Relaxed point defects in Li3YN2 (Ia-3)

Each is one defect in a periodic cell, named by the atoms that it adds and removes. Nearby atoms may have rearranged, and its site needn't be the most stable one. Unless it was free, the lattice is the bulk crystal's, which may come from another functional.

One N vacancy (Li48N31Y16, charge +3), relaxed in r2SCAN:
95
Lattice="0 0 -10.4421 0 10.4421 0 10.4421 0 0" pbc="T T T"
N 7.766 2.527 -10.38
N 2.554 2.553 -10.419
Li 9.356 6.841 -9.461
Li 6.157 1.695 -9.447
Li 4.04 3.587 -9.377
Li 3.602 9.456 -9.36
Li 6.893 6.28 -9.268
Y 1.247 1.243 -9.203
Li 1.683 4.033 -9.225
Li 1.425 8.462 -9.186
Y 9.125 3.917 -9.15
Y 3.913 6.53 -9.136
Y 6.525 9.144 -9.13
Li 8.464 1.262 -9.022
Li 4.035 1.222 -8.767
Li 1.001 6.155 -8.751
Li 6.286 4.033 -8.746
Li 9.181 9.016 -8.47
N 2.558 0.029 -7.895
N 0.03 2.551 -7.893
N 5.183 2.571 -7.866
N 2.583 5.182 -7.877
N 0.069 7.765 -7.92
N 7.818 5.2 -7.826
N 5.242 7.82 -7.823
N 7.914 10.373 -7.771
Li 1.072 4.037 -6.86
Li 6.272 6.34 -6.899
Li 4.163 9.264 -6.897
Li 9.458 1.087 -6.847
Y 6.53 1.312 -6.536
Y 3.906 3.904 -6.544
Y 9.131 6.531 -6.535
Y 1.301 9.124 -6.529
Li 3.589 1.07 -6.41
Li 1.224 1.681 -6.412
Li 1.704 6.283 -6.413
Li 9.264 3.55 -6.286
Li 6.896 4.171 -6.344
Li 4.104 6.896 -6.277
Li 6.409 8.741 -6.289
Li 8.747 9.442 -6.162
N 2.574 2.581 -5.265
N 0.001 0 -5.226
N 5.223 0 -5.226
N 7.821 2.625 -5.206
N 0.002 5.221 -5.226
N 5.223 5.221 -5.226
N 2.625 7.817 -5.245
N 7.871 7.862 -5.187
Li 1.698 1 -4.291
Li 4.036 1.701 -4.164
Li 6.34 3.548 -4.176
Li 1.181 6.892 -4.167
Li 3.549 6.27 -4.108
Li 8.742 4.159 -4.039
Li 9.223 8.76 -4.041
Li 6.856 9.374 -4.043
Y 9.146 1.318 -3.922
Y 1.313 3.91 -3.917
Y 6.54 6.538 -3.909
Y 3.914 9.131 -3.916
Li 6.282 1.18 -3.555
Li 4.172 4.102 -3.552
Li 9.374 6.404 -3.592
Li 0.988 9.354 -3.606
N 2.531 0.068 -2.682
N 5.202 2.622 -2.629
N 2.627 5.24 -2.627
N 7.863 5.26 -2.576
N 5.26 7.87 -2.587
N 10.415 7.89 -2.559
N 7.886 10.414 -2.556
N 10.377 2.676 -2.532
Li 1.264 1.425 -1.983
Li 9.444 4.286 -1.702
Li 4.162 6.407 -1.707
Li 6.406 9.222 -1.687
Li 1.981 9.181 -1.43
Y 3.919 1.298 -1.323
Li 9.018 1.978 -1.267
Y 6.533 3.913 -1.316
Y 1.319 6.524 -1.304
Y 9.197 9.198 -1.251
Li 3.552 4.161 -1.184
Li 8.762 6.407 -1.226
Li 6.842 0.986 -1.092
Li 6.406 6.857 -1.074
Li 1.089 3.601 -0.991
Li 4.287 8.745 -1.005
N 2.678 7.914 -0.072
N 5.222 -0.001 -0.006
N 0.002 5.221 -0.006
N 5.223 5.222 -0.005
N 7.892 7.888 -0.032

One N vacancy (Li48N31Y16, charge +1), loosely relaxed in r2SCAN:
95
Lattice="0 0 -10.4421 0 10.4421 0 10.4421 0 0" pbc="T T T"
N 2.583 2.609 -10.43
N 7.772 2.577 -10.398
Li 6.247 1.696 -9.423
Li 4.054 3.56 -9.381
Li 9.322 6.866 -9.413
Li 1.678 4.109 -9.272
Li 6.893 6.272 -9.292
Li 1.277 8.585 -9.31
Li 3.58 9.408 -9.325
Li 8.587 1.133 -9.172
Y 1.3 1.297 -9.141
Y 9.12 3.909 -9.126
Y 3.901 6.525 -9.13
Y 6.537 9.126 -9.125
Li 4.114 1.173 -8.771
Li 6.291 4.042 -8.777
Li 1.025 6.244 -8.752
Li 9.31 9.166 -8.589
N 2.615 0.014 -7.862
N 5.197 2.595 -7.868
N 2.579 5.193 -7.852
N 0.049 7.767 -7.866
N 0.015 2.586 -7.84
N 7.807 5.215 -7.833
N 5.229 7.828 -7.813
N 7.865 10.393 -7.774
Li 9.408 1.124 -6.87
Li 1.066 4.052 -6.886
Li 6.274 6.363 -6.9
Li 4.173 9.287 -6.896
Y 6.538 1.317 -6.537
Y 3.891 3.9 -6.546
Y 9.12 6.532 -6.527
Y 1.32 9.131 -6.541
Li 3.563 1.066 -6.395
Li 6.899 4.168 -6.367
Li 1.671 6.286 -6.406
Li 1.175 1.676 -6.339
Li 9.289 3.552 -6.277
Li 4.08 6.895 -6.281
Li 6.401 8.772 -6.293
Li 8.746 9.42 -6.249
N 2.596 2.577 -5.252
N 0 0.001 -5.226
N 5.224 0.002 -5.228
N 7.832 2.638 -5.217
N 0.004 5.219 -5.224
N 5.219 5.217 -5.23
N 2.614 7.805 -5.237
N 7.849 7.865 -5.2
Li 1.699 1.023 -4.204
Li 4.044 1.669 -4.16
Li 6.364 3.548 -4.172
Li 1.158 6.892 -4.178
Li 3.549 6.274 -4.085
Li 9.271 8.766 -4.115
Li 6.881 9.377 -4.059
Li 8.773 4.156 -4.048
Y 9.119 1.309 -3.912
Y 1.33 3.905 -3.926
Y 6.539 6.541 -3.911
Y 3.922 9.121 -3.918
Li 6.273 1.155 -3.555
Li 4.168 4.078 -3.55
Li 9.382 6.39 -3.569
Li 1.036 9.32 -3.584
N 2.58 0.05 -2.681
N 5.215 2.613 -2.641
N 10.395 2.675 -2.587
N 2.636 5.229 -2.619
N 7.868 5.251 -2.602
N 5.248 7.845 -2.58
N 10.434 7.855 -2.617
N 7.83 10.425 -2.589
Li 1.136 1.278 -1.864
Li 9.42 4.199 -1.704
Li 4.154 6.399 -1.673
Li 6.331 9.268 -1.681
Y 3.909 1.319 -1.323
Y 6.537 3.918 -1.327
Y 1.323 6.535 -1.308
Y 9.153 9.14 -1.309
Li 1.858 9.311 -1.281
Li 3.551 4.17 -1.159
Li 8.768 6.333 -1.179
Li 6.866 1.034 -1.127
Li 9.168 1.857 -1.142
Li 6.39 6.88 -1.068
Li 1.123 3.579 -1.04
Li 4.199 8.747 -1.028
N 2.674 7.868 -0.054
N 5.224 -0.001 -0.004
N 5.223 5.22 -0.004
N 10.439 5.217 -0.003
N 7.859 7.832 -0.021

One N vacancy (Li48N31Y16, charge -1, atomic moments summing to 0.9 μB), loosely relaxed in r2SCAN:
95
Lattice="0 0 -10.4421 0 10.4421 0 10.4421 0 0" pbc="T T T"
N 2.586 2.625 -10.439
N 7.698 2.624 -10.368
Li 6.209 1.692 -9.426
Li 4.051 3.562 -9.391
Li 9.367 6.899 -9.435
Li 1.276 8.571 -9.352
Li 3.545 9.432 -9.372
Li 1.671 4.076 -9.274
Li 6.93 6.273 -9.29
Li 8.571 1.097 -9.173
Y 1.247 1.245 -9.204
Y 9.124 3.89 -9.136
Y 3.928 6.519 -9.117
Y 6.556 9.132 -9.128
Li 4.075 1.176 -8.777
Li 6.308 4.018 -8.803
Li 1.023 6.209 -8.754
Li 9.347 9.169 -8.576
N 2.624 0.007 -7.86
N 5.185 2.589 -7.876
N 2.573 5.182 -7.857
N 0.007 2.582 -7.824
N 7.798 5.19 -7.818
N 0.08 7.7 -7.825
N 5.256 7.814 -7.801
N 7.821 10.362 -7.701
Li 9.432 1.075 -6.902
Li 1.056 4.048 -6.889
Li 6.279 6.347 -6.905
Li 4.17 9.285 -6.934
Y 3.901 3.899 -6.552
Y 1.31 9.121 -6.558
Y 6.523 1.328 -6.522
Y 9.119 6.517 -6.527
Li 3.562 1.056 -6.396
Li 1.177 1.667 -6.374
Li 6.9 4.165 -6.352
Li 1.646 6.305 -6.428
Li 9.286 3.514 -6.28
Li 4.098 6.899 -6.281
Li 6.427 8.799 -6.311
Li 8.752 9.42 -6.213
N 2.591 2.572 -5.265
N 2.63 7.795 -5.258
N 0.001 0 -5.226
N 5.223 0 -5.226
N 7.815 2.646 -5.194
N 0.002 5.221 -5.226
N 5.223 5.221 -5.226
N 7.855 7.87 -5.187
Li 1.693 1.022 -4.239
Li 6.347 3.543 -4.171
Li 1.159 6.929 -4.173
Li 4.018 1.644 -4.141
Li 3.546 6.277 -4.1
Li 9.268 8.774 -4.079
Li 6.883 9.387 -4.056
Li 8.799 4.137 -4.025
Y 9.134 1.32 -3.894
Y 1.327 3.925 -3.925
Y 6.544 6.544 -3.901
Y 3.922 9.113 -3.931
Li 9.389 6.393 -3.565
Li 6.275 1.158 -3.517
Li 4.166 4.095 -3.547
Li 1.012 9.367 -3.55
N 2.624 0.08 -2.751
N 5.189 2.628 -2.651
N 10.366 2.742 -2.628
N 2.648 5.252 -2.634
N 7.872 5.259 -2.596
N 5.259 7.853 -2.576
N 10.438 7.859 -2.629
N 7.821 10.435 -2.591
Li 1.098 1.273 -1.877
Li 9.422 4.232 -1.699
Li 6.369 9.266 -1.675
Li 4.137 6.424 -1.649
Y 3.89 1.312 -1.324
Y 6.517 3.922 -1.334
Y 1.32 6.551 -1.316
Li 1.874 9.345 -1.28
Li 3.516 4.169 -1.162
Li 8.774 6.365 -1.178
Y 9.198 9.196 -1.248
Li 6.9 1.009 -1.079
Li 9.169 1.87 -1.101
Li 6.392 6.88 -1.06
Li 1.078 3.544 -1.017
Li 4.236 8.749 -1.025
N 2.746 7.817 -0.084
N 5.222 0 -0.005
N 0.001 5.22 -0.005
N 5.222 5.221 -0.005
N 7.858 7.816 -0.012

One N vacancy (Li48N31Y16, charge +2, atomic moments summing to 0.4 μB), relaxed in r2SCAN:
95
Lattice="0 0 -10.4421 0 10.4421 0 10.4421 0 0" pbc="T T T"
N 2.562 2.568 -10.43
N 7.76 2.551 -10.381
Li 6.187 1.692 -9.439
Li 4.044 3.579 -9.386
Li 9.343 6.848 -9.441
Li 6.891 6.278 -9.267
Li 3.595 9.436 -9.346
Y 1.257 1.254 -9.192
Li 1.679 4.052 -9.24
Li 1.363 8.514 -9.244
Li 8.515 1.203 -9.084
Y 9.12 3.914 -9.142
Y 3.91 6.526 -9.133
Y 6.529 9.136 -9.124
Li 4.055 1.207 -8.77
Li 6.293 4.025 -8.758
Li 1.009 6.185 -8.755
Li 9.239 9.08 -8.519
N 2.574 0.017 -7.886
N 0.018 2.56 -7.879
N 5.183 2.577 -7.869
N 2.58 5.182 -7.87
N 0.066 7.758 -7.895
N 7.814 5.203 -7.821
N 5.24 7.817 -7.818
N 7.889 10.376 -7.763
Li 9.437 1.101 -6.854
Li 1.062 4.042 -6.868
Li 6.272 6.343 -6.897
Li 4.166 9.264 -6.894
Y 6.527 1.314 -6.539
Y 3.904 3.902 -6.546
Y 9.129 6.534 -6.531
Y 1.308 9.119 -6.533
Li 3.582 1.061 -6.404
Li 1.209 1.677 -6.394
Li 1.691 6.29 -6.421
Li 9.264 3.553 -6.284
Li 6.894 4.171 -6.348
Li 4.1 6.893 -6.276
Li 6.417 8.753 -6.296
Li 8.75 9.433 -6.191
N 2.58 2.578 -5.265
N 0.001 0 -5.226
N 5.223 0 -5.226
N 7.818 2.629 -5.209
N 0.002 5.221 -5.226
N 5.223 5.221 -5.226
N 2.628 7.813 -5.243
N 7.865 7.864 -5.187
Li 1.695 1.008 -4.262
Li 4.028 1.689 -4.156
Li 6.345 3.551 -4.176
Li 1.181 6.889 -4.169
Li 3.551 6.271 -4.103
Li 9.237 8.764 -4.06
Li 8.754 4.152 -4.032
Li 6.864 9.383 -4.048
Y 9.138 1.323 -3.92
Y 1.316 3.908 -3.921
Y 6.542 6.54 -3.907
Y 3.918 9.128 -3.914
Li 6.28 1.18 -3.557
Li 4.172 4.099 -3.554
Li 9.384 6.399 -3.584
Li 1.008 9.341 -3.599
N 2.555 0.066 -2.69
N 5.206 2.626 -2.633
N 10.379 2.683 -2.558
N 2.631 5.237 -2.63
N 7.866 5.26 -2.583
N 5.261 7.864 -2.584
N 10.427 7.881 -2.574
N 7.871 10.426 -2.566
Li 1.206 1.362 -1.933
Li 9.436 4.257 -1.699
Li 4.154 6.415 -1.694
Li 6.388 9.236 -1.683
Li 1.929 9.24 -1.368
Y 3.916 1.306 -1.328
Y 6.536 3.916 -1.319
Y 1.324 6.528 -1.311
Y 9.186 9.187 -1.262
Li 9.081 1.928 -1.209
Li 3.555 4.163 -1.184
Li 8.766 6.388 -1.212
Li 6.849 1.006 -1.105
Li 6.401 6.864 -1.065
Li 1.103 3.594 -1.011
Li 4.257 8.748 -1.014
N 2.684 7.891 -0.071
N 5.223 -0.001 -0.006
N 0.001 5.221 -0.005
N 5.223 5.221 -0.005
N 7.883 7.873 -0.021

One Li vacancy (Li47N32Y16, charge -1), relaxed in r2SCAN:
95
Lattice="0 0 -10.4421 0 10.4421 0 10.4421 0 0" pbc="T T T"
N 7.826 2.567 -10.419
N 5.253 10.428 -10.428
N 10.42 10.433 -10.402
Li 6.347 1.675 -9.378
Li 9.335 6.891 -9.428
Li 1.18 8.679 -9.359
Li 6.913 6.271 -9.295
Li 3.554 9.397 -9.32
Li 8.783 1.078 -9.226
Li 3.571 3.626 -9.249
Y 1.303 1.327 -9.125
Y 9.121 3.916 -9.127
Y 3.914 6.546 -9.139
Y 6.551 9.116 -9.111
Li 1.07 6.078 -8.857
Li 4.151 1.166 -8.835
Li 6.14 4.061 -8.803
Li 9.41 9.282 -8.76
N 0.034 7.759 -7.872
N 10.371 2.549 -7.785
N 5.17 2.568 -7.828
N 2.687 5.198 -7.798
N 7.783 5.21 -7.83
N 5.222 7.826 -7.795
N 2.634 10.422 -7.848
N 7.866 10.418 -7.796
Li 1.197 3.945 -7.195
Li 9.363 1.124 -6.856
Li 6.261 6.356 -6.886
Li 4.156 9.285 -6.911
Y 6.539 1.315 -6.528
Y 3.946 3.899 -6.473
Y 9.116 6.528 -6.54
Y 1.316 9.106 -6.549
Li 3.551 1.087 -6.439
Li 6.942 4.154 -6.37
Li 1.636 6.234 -6.412
Li 9.36 3.535 -6.256
Li 4.022 6.862 -6.321
Li 6.369 8.771 -6.275
Li 8.753 9.382 -6.341
Li 1.112 1.646 -6.247
N 5.238 -0.001 -5.218
N 2.601 2.56 -5.217
N 7.84 2.634 -5.204
N 5.255 5.225 -5.188
N 10.406 5.261 -5.155
N 2.613 7.791 -5.237
N 7.838 7.879 -5.219
N 0 10.432 -5.221
Li 4.079 1.667 -4.182
Li 1.134 6.905 -4.196
Li 9.3 8.779 -4.163
Li 1.69 1.054 -4.073
Li 6.404 3.595 -4.146
Li 8.79 4.169 -4.058
Li 3.552 6.296 -4.065
Li 6.888 9.412 -4.065
Y 9.142 1.317 -3.884
Y 1.317 3.916 -3.889
Y 6.546 6.561 -3.894
Y 3.907 9.121 -3.928
Li 9.388 6.381 -3.557
Li 6.314 1.2 -3.546
Li 4.193 4.103 -3.533
Li 1.059 9.315 -3.545
N 5.237 2.648 -2.656
N -0.001 7.866 -2.666
N 7.799 0.01 -2.6
N 10.425 2.64 -2.58
N 2.656 5.239 -2.608
N 7.851 5.223 -2.623
N 5.214 7.846 -2.582
N 2.598 10.439 -2.635
Li 9.415 4.122 -1.681
Li 4.16 6.357 -1.66
Li 1.196 1.352 -1.635
Li 6.286 9.283 -1.649
Y 3.973 1.271 -1.357
Y 6.551 3.913 -1.306
Y 1.302 6.57 -1.346
Y 9.13 9.141 -1.312
Li 3.568 4.096 -1.186
Li 6.942 1.046 -1.113
Li 8.747 6.282 -1.15
Li 4.054 8.746 -1.092
Li 1.656 9.456 -1.13
Li 9.329 1.685 -1.031
Li 6.348 6.898 -1.044
Li 1.161 3.708 -0.767
N 2.601 2.481 -0.121
N 10.311 5.303 -0.085
N 5.243 5.281 -0.036
N 7.826 7.814 -0.011
N 2.618 7.867 -0.027

One Y vacancy (Li48N32Y15, charge -3), loosely relaxed in r2SCAN:
95
Lattice="0 0 -10.4421 0 10.4421 0 10.4421 0 0" pbc="T T T"
N 5.221 5.292 -10.433
N 7.797 7.754 -10.423
Li 6.255 1.648 -9.405
Li 4.079 3.682 -9.422
Li 9.316 6.911 -9.412
Li 1.192 9.133 -9.377
Li 9.12 1.066 -9.259
Li 3.567 9.521 -9.277
Li 6.863 6.31 -9.238
Y 6.567 9.151 -9.159
Y 9.112 3.906 -9.117
Y 3.862 6.583 -9.107
Li 1.602 3.471 -9
Li 9.393 9.26 -8.877
Li 3.47 1.443 -8.849
Li 1.04 6.258 -8.795
Li 6.281 4.076 -8.734
N 10.42 7.804 -7.853
N 5.214 2.642 -7.847
N 10.398 2.759 -7.767
N 2.592 5.212 -7.8
N 7.764 5.216 -7.788
N 5.266 7.827 -7.805
N 7.904 10.438 -7.844
N 2.679 10.393 -7.688
Li 1.446 1.597 -6.981
Li 9.525 1.167 -6.885
Li 6.319 6.399 -6.855
Li 4.168 9.275 -6.923
Li 1.022 4.073 -6.761
Y 6.59 1.335 -6.577
Y 3.913 3.92 -6.527
Y 9.141 6.501 -6.534
Y 1.326 9.109 -6.54
Li 3.682 1.019 -6.372
Li 1.709 6.278 -6.365
Li 8.822 9.364 -6.428
Li 9.279 3.519 -6.277
Li 6.888 4.179 -6.327
Li 4.116 6.886 -6.265
Li 6.408 8.793 -6.317
N 7.826 7.847 -5.254
N 5.291 0.01 -5.228
N 2.641 2.591 -5.237
N 7.829 2.64 -5.179
N 0.011 5.218 -5.153
N 5.246 5.246 -5.198
N 2.655 7.764 -5.226
N 10.385 10.32 -5.169
Li 1.646 1.036 -4.198
Li 4.075 1.708 -4.166
Li 9.335 8.723 -4.237
Li 6.4 3.588 -4.126
Li 1.208 6.86 -4.131
Li 6.913 9.44 -4.141
Li 8.796 4.125 -4.037
Li 3.591 6.317 -4.046
Y 9.149 1.285 -3.885
Y 1.342 3.866 -3.861
Y 6.558 6.551 -3.887
Y 3.914 9.144 -3.934
Li 6.311 1.205 -3.583
Li 4.182 4.118 -3.556
Li 9.444 6.302 -3.53
Li 1.028 9.314 -3.533
N 7.757 0.021 -2.653
N 5.217 2.655 -2.681
N 0.023 7.792 -2.687
N 7.853 5.19 -2.62
N 2.643 5.265 -2.618
N 5.193 7.824 -2.596
N 2.584 10.422 -2.643
N 10.44 2.599 -2.544
Li 4.128 6.409 -1.65
Li 6.21 9.334 -1.72
Li 9.371 4.017 -1.624
Y 9.056 9.06 -1.387
Li 1.067 1.178 -1.339
Y 3.905 1.322 -1.337
Y 6.507 3.911 -1.305
Y 1.29 6.554 -1.289
Li 3.523 4.169 -1.166
Li 1.57 9.387 -1.185
Li 6.915 1.03 -1.13
Li 9.265 1.569 -1.052
Li 8.729 6.205 -1.108
Li 4.022 8.821 -1.078
Li 6.306 6.911 -1.003
Li 1.173 3.553 -0.922
N 10.327 5.272 -0.055
N 10.305 10.3 -0.146
N 5.281 10.385 -0.12
N 7.808 2.589 -0.023
N 2.767 2.679 -0.047
N 2.603 7.903 -0.008

One Y vacancy (Li48N32Y15, charge -2, atomic moments summing to 0.8 μB), loosely relaxed in r2SCAN:
95
Lattice="0 0 -10.4421 0 10.4421 0 10.4421 0 0" pbc="T T T"
N 7.787 2.562 -10.431
Li 6.173 1.64 -9.421
Li 4.056 3.667 -9.426
Li 9.323 6.908 -9.423
Li 6.865 6.302 -9.255
Li 1.258 8.952 -9.315
Li 3.59 9.516 -9.28
Li 8.946 1.128 -9.19
Y 9.095 3.937 -9.136
Y 3.872 6.567 -9.112
Y 6.56 9.141 -9.144
Li 1.598 3.454 -9.016
Li 3.44 1.429 -8.854
Li 1.026 6.177 -8.803
Li 6.277 4.052 -8.741
Li 9.412 9.279 -8.738
N 5.181 2.616 -7.858
N 0.014 7.783 -7.881
N 10.372 2.739 -7.803
N 2.586 5.179 -7.827
N 7.771 5.227 -7.792
N 5.258 7.818 -7.814
N 7.904 10.42 -7.816
N 2.642 10.368 -7.707
Li 1.43 1.591 -7.005
Li 9.519 1.163 -6.858
Li 6.308 6.39 -6.874
Li 4.152 9.256 -6.927
Li 1.019 4.048 -6.775
Y 6.567 1.332 -6.575
Y 3.921 3.918 -6.526
Y 9.146 6.521 -6.534
Y 1.31 9.089 -6.506
Li 3.669 1.018 -6.397
Li 1.703 6.271 -6.389
Li 9.259 3.516 -6.293
Li 6.883 4.189 -6.326
Li 4.119 6.88 -6.255
Li 6.4 8.786 -6.306
Li 8.787 9.391 -6.339
N 2.615 2.586 -5.267
N 5.286 0.002 -5.219
N 7.821 2.629 -5.187
N 0.005 5.225 -5.157
N 5.245 5.243 -5.2
N 2.652 7.766 -5.217
N 7.832 7.849 -5.236
N 10.374 10.334 -5.163
Li 1.64 1.023 -4.275
Li 4.052 1.702 -4.171
Li 9.3 8.747 -4.178
Li 6.391 3.569 -4.139
Li 3.572 6.306 -4.055
Li 1.19 6.863 -4.14
Li 6.901 9.413 -4.109
Li 8.788 4.137 -4.045
Y 9.146 1.298 -3.883
Y 1.332 3.868 -3.875
Y 6.553 6.55 -3.895
Y 3.909 9.144 -3.923
Li 6.303 1.187 -3.581
Li 4.191 4.118 -3.563
Li 9.416 6.335 -3.543
Li 1.021 9.32 -3.536
N 2.563 0.014 -2.664
N 5.229 2.652 -2.677
N 7.852 5.207 -2.614
N 2.632 5.257 -2.626
N 5.21 7.828 -2.596
N 10.425 7.83 -2.637
N 7.807 10.422 -2.615
N 10.422 2.627 -2.541
Li 9.396 4.106 -1.659
Li 4.14 6.398 -1.658
Li 6.267 9.298 -1.698
Li 1.128 1.25 -1.504
Y 3.94 1.308 -1.354
Y 6.524 3.906 -1.3
Y 1.301 6.559 -1.302
Y 9.126 9.123 -1.323
Li 3.519 4.151 -1.187
Li 1.709 9.408 -1.168
Li 6.911 1.02 -1.124
Li 8.751 6.265 -1.145
Li 4.108 8.783 -1.051
Li 9.283 1.706 -1.033
Li 6.339 6.9 -1.03
Li 1.167 3.583 -0.927
N 2.746 2.643 -0.074
N 10.341 5.279 -0.07
N 5.283 10.37 -0.11
N 5.228 5.286 0.001
N 7.833 7.806 -0.02
N 2.628 7.903 -0.023
N 10.4 10.401 -0.046

One interstitial N atom (Li48N33Y16, charge +1, atomic moments summing to 1.4 μB), relaxed in r2SCAN:
97
Lattice="0 0 -10.4421 0 10.4421 0 10.4421 0 0" pbc="T T T"
N 2.58 2.636 -10.437
N 7.743 2.619 -10.401
N 0.293 9.914 -10.209
Li 6.276 1.688 -9.426
Li 4.067 3.546 -9.378
Li 9.329 6.842 -9.404
Li 8.628 1.146 -9.266
Li 1.687 4.142 -9.293
Li 6.9 6.261 -9.29
Li 1.308 8.564 -9.283
Li 3.604 9.375 -9.289
Y 1.37 1.34 -9.068
Y 9.128 3.902 -9.127
Y 3.921 6.51 -9.109
Y 6.547 9.119 -9.13
Li 6.311 4.022 -8.805
Li 4.184 1.115 -8.739
Li 1.036 6.243 -8.742
Li 9.38 9.135 -8.668
N 5.215 2.584 -7.865
N 0.022 2.594 -7.8
N 2.577 5.184 -7.84
N 7.812 5.205 -7.838
N 0.074 7.742 -7.831
N 5.237 7.831 -7.8
N 2.67 10.439 -7.819
N 7.918 10.407 -7.846
Li 9.408 1.124 -6.9
Li 1.067 4.063 -6.876
Li 6.277 6.348 -6.901
Li 4.177 9.279 -6.866
Y 6.547 1.295 -6.559
Y 3.906 3.89 -6.537
Y 9.122 6.522 -6.526
Y 1.33 9.123 -6.519
Li 3.576 1.05 -6.353
Li 6.894 4.147 -6.388
Li 1.659 6.299 -6.407
Li 1.142 1.68 -6.256
Li 9.285 3.546 -6.274
Li 4.083 6.888 -6.256
Li 6.379 8.736 -6.286
Li 8.756 9.399 -6.321
N 0 -0.001 -5.222
N 5.221 -0.001 -5.222
N 2.601 2.569 -5.227
N 7.817 2.627 -5.233
N 0 5.22 -5.222
N 5.221 5.22 -5.222
N 2.625 7.813 -5.21
N 7.841 7.872 -5.216
Li 4.062 1.705 -4.157
Li 6.359 3.554 -4.187
Li 1.156 6.894 -4.17
Li 9.301 8.76 -4.189
Li 1.686 1.042 -4.123
Li 3.549 6.294 -4.055
Li 6.866 9.392 -4.091
Li 8.782 4.141 -4.037
Y 9.112 1.317 -3.925
Y 1.319 3.918 -3.918
Y 6.535 6.55 -3.908
Y 3.895 9.146 -3.886
Li 6.264 1.162 -3.577
Li 9.375 6.377 -3.568
Li 4.164 4.092 -3.542
Li 1.034 9.316 -3.544
N 2.524 0.033 -2.598
N 7.771 0.002 -2.625
N 5.204 2.609 -2.643
N 10.368 2.698 -2.612
N 2.63 5.235 -2.606
N 7.865 5.256 -2.604
N 10.42 7.846 -2.645
N 5.226 7.856 -2.578
Li 1.061 1.305 -1.776
Li 9.406 4.197 -1.703
Li 6.257 9.326 -1.705
Li 4.131 6.418 -1.638
Y 9.071 9.099 -1.376
Y 3.894 1.322 -1.313
Y 6.52 3.931 -1.334
Y 1.312 6.538 -1.317
Li 6.838 1.066 -1.155
Li 9.133 1.876 -1.161
Li 3.542 4.179 -1.153
Li 8.755 6.297 -1.15
Li 1.813 9.294 -1.178
Li 6.374 6.895 -1.065
Li 1.113 3.598 -1.04
Li 4.165 8.752 -1.017
N 10.148 0.526 -0.236
N 5.221 -0.001 -0.001
N -0.001 5.22 -0.001
N 5.221 5.22 -0.001
N 2.698 7.821 -0.042
N 7.861 7.804 -0.006

One interstitial N atom (Li48N33Y16, charge +3), loosely relaxed in r2SCAN:
97
Lattice="0 0 -10.4421 0 10.4421 0 10.4421 0 0" pbc="T T T"
N 7.823 2.525 -10.408
N 0.005 5.208 -10.439
N 5.226 5.24 -10.437
N 7.897 7.825 -10.365
N 10.362 10.316 -10.209
Li 6.267 1.747 -9.441
Li 4.102 3.583 -9.411
Li 1.713 4.264 -9.385
Li 9.334 6.723 -9.404
Li 1.207 8.554 -9.302
Li 3.524 9.415 -9.343
Li 8.556 1.089 -9.173
Li 6.889 6.294 -9.245
Y 6.453 9.124 -9.159
Y 9.131 3.879 -9.117
Y 3.899 6.543 -9.132
Y 1.511 1.501 -8.984
N 10.316 10.241 -9.003
Li 4.283 1.064 -8.726
Li 6.287 4.089 -8.717
Li 1.036 6.26 -8.746
Li 8.993 8.795 -8.541
N 5.213 2.597 -7.875
N 2.574 5.211 -7.863
N 0.03 7.717 -7.874
N 2.717 0.026 -7.838
N 0.013 2.606 -7.762
N 7.824 5.199 -7.825
N 5.223 7.818 -7.813
N 7.834 10.326 -7.787
Li 9.517 0.973 -6.998
Li 1.05 4.108 -6.871
Li 6.27 6.366 -6.876
Li 4.176 9.275 -6.884
Y 1.321 9.146 -6.582
Y 6.556 1.339 -6.535
Y 3.904 3.915 -6.547
Y 9.118 6.502 -6.488
Li 1.691 6.308 -6.397
Li 3.594 1.071 -6.35
Li 9.253 3.495 -6.263
Li 6.888 4.192 -6.324
Li 4.089 6.913 -6.278
Li 6.422 8.77 -6.316
Li 1.109 1.725 -6.197
Li 8.74 9.419 -6.221
N 0 10.439 -5.273
N 5.244 0.042 -5.217
N 2.61 2.586 -5.232
N 7.789 2.652 -5.159
N 0.013 5.224 -5.195
N 5.218 5.244 -5.22
N 2.607 7.856 -5.25
N 7.861 7.874 -5.198
Li 1.738 1.04 -4.153
Li 4.109 1.732 -4.171
Li 1.176 6.901 -4.173
Li 9.327 8.74 -4.172
Li 6.351 3.597 -4.141
Li 3.55 6.303 -4.099
Li 6.88 9.415 -4.073
Li 8.753 4.162 -4.031
Y 9.146 1.318 -3.943
Y 1.33 3.916 -3.904
Y 6.542 6.564 -3.89
Y 3.921 9.162 -3.922
Li 6.324 1.239 -3.573
Li 4.174 4.12 -3.553
Li 1.053 9.322 -3.641
Li 9.39 6.377 -3.533
N 2.55 0.041 -2.629
N 7.829 0.03 -2.584
N 10.407 2.636 -2.562
N 5.227 2.657 -2.619
N 2.641 5.263 -2.629
N 7.87 5.264 -2.567
N 0.011 7.885 -2.63
N 5.241 7.893 -2.575
Li 1.195 1.339 -1.843
Li 9.421 4.174 -1.69
Li 4.173 6.412 -1.707
Li 6.227 9.382 -1.726
Y 9.06 9.071 -1.38
Li 1.821 9.234 -1.363
Y 3.913 1.348 -1.335
Y 6.55 3.931 -1.296
Y 1.312 6.531 -1.325
Li 9.085 1.85 -1.247
Li 3.572 4.202 -1.187
Li 6.842 1.057 -1.133
Li 8.755 6.267 -1.106
Li 4.131 8.781 -1.052
Li 1.095 3.596 -1.041
Li 6.395 6.911 -1.042
N 5.207 0.032 -0.023
N 2.598 2.707 -0.046
N 2.604 7.91 -0.034
